Relaxed surfaces of BaLaFe4As4 (P4/mmm)

Miller indices refer to the conventional cell with roughly a = 4.1 Å, c = 12.1 Å. A slab's termination, or an adsorbate's site, needn't be the most stable one. Unless it was free, the lattice is the bulk crystal's, which may come from another functional.

A (001) slab (8 As, 2 Ba, 8 Fe and 2 La atoms, net moment 0.2 μB), relaxed in r2SCAN:
20
Lattice="5.5184 0 0 0 5.7298 0 0 0 28.5132" pbc="T T F"
Ba 2.759 2.864 8.311
As 2.759 0 9.809
As 0 2.864 9.833
Fe 1.396 1.423 11.238
Fe 4.123 1.423 11.238
Fe 1.395 4.307 11.236
Fe 4.123 4.307 11.236
As 0 0 12.609
As 2.759 2.866 12.669
La 0 2.865 14.228
La 2.759 0 14.285
As 0 0.001 15.845
As 2.759 2.865 15.904
Fe 1.364 1.442 17.277
Fe 4.155 1.442 17.277
Fe 1.363 4.288 17.276
Fe 4.155 4.288 17.276
As 0 2.865 18.704
As 2.759 5.729 18.68
Ba 0 5.729 20.203

A (001) slab (8 As, 2 Ba, 8 Fe and 2 La atoms), relaxed in r2SCAN with the first 8 atoms held:
20
Lattice="5.5184 0 0 0 5.7298 0 0 0 26.5687" pbc="T T F"
La 2.759 0 12.312
La 0 2.865 12.312
As 0 0 13.93
As 2.759 2.865 13.93
Fe 1.38 1.432 15.324
Fe 4.139 1.432 15.324
Fe 1.38 4.297 15.324
Fe 4.139 4.297 15.324
As 2.759 0 8.017
As 0 2.865 8.017
Fe 1.38 1.432 9.362
Fe 4.139 1.432 9.362
Fe 1.38 4.297 9.362
Fe 4.139 4.297 9.362
As 0 0 10.776
As 2.759 2.865 10.776
As 2.759 0 16.75
As 0 2.865 16.75
Ba 0 0 18.332
Ba 2.759 2.865 18.332
